Relaxed structures from a DFT study of SiCl2OH adsorbed on Si-terminated hexagonal MoSi2(10-11)

They can include metastable forms and reference structures, such as a clean host or a free molecule. Learned potentials proposed many of the starting structures, and made any amorphous part.

A slab (Cl2HMo18OSi43), relaxed in rev-vdW-DF2 with the first 27 atoms held:
65
Lattice="10.3614 0 0 -1.1248 10.3002 0 0 0 22.5" pbc="T T F"
Si 4.466 0.665 6
Si 9.451 2.389 6.018
Si 7.545 4.098 6
Si 2.169 5.822 6.018
Si 0.262 7.532 6
Si 5.248 9.255 6.018
Si 1.502 1.751 6.596
Si 4.58 5.184 6.596
Si 7.659 8.617 6.596
Si 7.383 1.099 7.139
Mo 5.476 2.832 7.148
Si 0.1 4.532 7.139
Mo 8.555 6.265 7.148
Si 3.179 7.965 7.139
Mo 1.273 9.699 7.148
Mo 9.818 0.487 7.717
Mo 2.536 3.92 7.717
Mo 5.614 7.354 7.717
Si 3.408 1.566 8.296
Mo 8.417 3.292 8.287
Si 6.487 4.999 8.296
Mo 1.134 6.726 8.287
Si -0.796 8.433 8.296
Mo 4.213 10.159 8.287
Si 0.491 2.657 8.839
Si 3.57 6.09 8.839
Si 6.649 9.524 8.839
Si 1.373 0.379 9.364
Si 6.361 2.098 9.429
Si 4.473 3.798 9.375
Si 9.447 5.534 9.423
Si 7.555 7.235 9.373
Si 2.165 8.971 9.436
Si 4.585 8.328 10.039
Si 8.774 1.478 10.08
Si 1.495 4.904 10.073
Mo 2.345 2.543 10.475
Mo 5.43 5.983 10.481
Mo 8.519 9.421 10.48
Si 4.273 0.817 10.647
Si 7.352 4.264 10.579
Si 0.074 7.703 10.59
Mo 6.729 0.184 11.16
Mo 9.783 3.632 11.175
Mo 2.51 7.051 11.152
Mo 5.265 3.044 11.616
Mo 8.344 6.478 11.616
Mo 1.056 9.905 11.676
Si 0.317 1.291 11.843
Si 3.392 4.7 11.85
Si 6.455 8.133 11.817
Si 7.664 2.411 12.227
Si 0.397 5.833 12.207
Si 3.522 9.2 12.285
Si 8.79 0.064 12.819
Si 3.197 1.83 12.826
Si 1.466 3.486 12.825
Si 6.329 5.147 12.827
Si 4.58 6.826 12.822
Si 9.236 8.565 12.827
Si 1.43 9.389 14.075
O 3.274 9.531 14.112
H 3.801 9.015 14.76
Cl 1.367 7.5 15.042
Cl 2.013 0.32 15.669

A slab (Cl2HMo18OSi43), relaxed in rev-vdW-DF2 with the first 27 atoms held:
65
Lattice="10.3614 0 0 -1.1248 10.3002 0 0 0 22.5" pbc="T T F"
Si 4.466 0.665 6
Si 9.451 2.389 6.018
Si 7.545 4.098 6
Si 2.169 5.822 6.018
Si 0.262 7.532 6
Si 5.248 9.255 6.018
Si 1.502 1.751 6.596
Si 4.58 5.184 6.596
Si 7.659 8.617 6.596
Si 7.383 1.099 7.139
Mo 5.476 2.832 7.148
Si 0.1 4.532 7.139
Mo 8.555 6.265 7.148
Si 3.179 7.965 7.139
Mo 1.273 9.699 7.148
Mo 9.818 0.487 7.717
Mo 2.536 3.92 7.717
Mo 5.614 7.354 7.717
Si 3.408 1.566 8.296
Mo 8.417 3.292 8.287
Si 6.487 4.999 8.296
Mo 1.134 6.726 8.287
Si -0.796 8.433 8.296
Mo 4.213 10.159 8.287
Si 0.491 2.657 8.839
Si 3.57 6.09 8.839
Si 6.649 9.524 8.839
Si 1.389 0.37 9.364
Si 6.378 2.107 9.416
Si 4.476 3.804 9.366
Si 9.427 5.539 9.425
Si 7.536 7.243 9.383
Si 2.16 8.967 9.42
Si 1.459 4.906 10.028
Si 8.767 1.483 10.083
Si 4.566 8.335 10.077
Mo 2.339 2.557 10.483
Mo 5.443 5.97 10.55
Mo 8.505 9.433 10.469
Si 4.266 0.811 10.558
Si 0.07 7.714 10.588
Si 7.347 4.308 10.688
Mo 2.492 7.06 11.137
Mo 6.699 0.186 11.178
Mo 9.778 3.626 11.163
Mo 5.211 2.995 11.597
Mo 1.058 9.929 11.599
Mo 8.413 6.565 11.652
Si 0.317 1.288 11.834
Si 3.254 4.681 11.791
Si 6.432 8.118 11.852
Si 7.644 2.379 12.216
Si 0.434 5.808 12.188
Si 3.438 9.285 12.235
Si 8.759 0.025 12.813
Si 3.195 1.702 12.817
Si 4.441 6.958 12.845
Si -0.941 8.718 12.822
Si 1.458 3.427 12.876
Si 5.474 4.884 13.051
Si 8.099 6.176 14.091
O 6.709 4.996 14.404
H 6.321 5.076 15.303
Cl 9.557 5.23 15.29
Cl 7.375 7.593 15.5
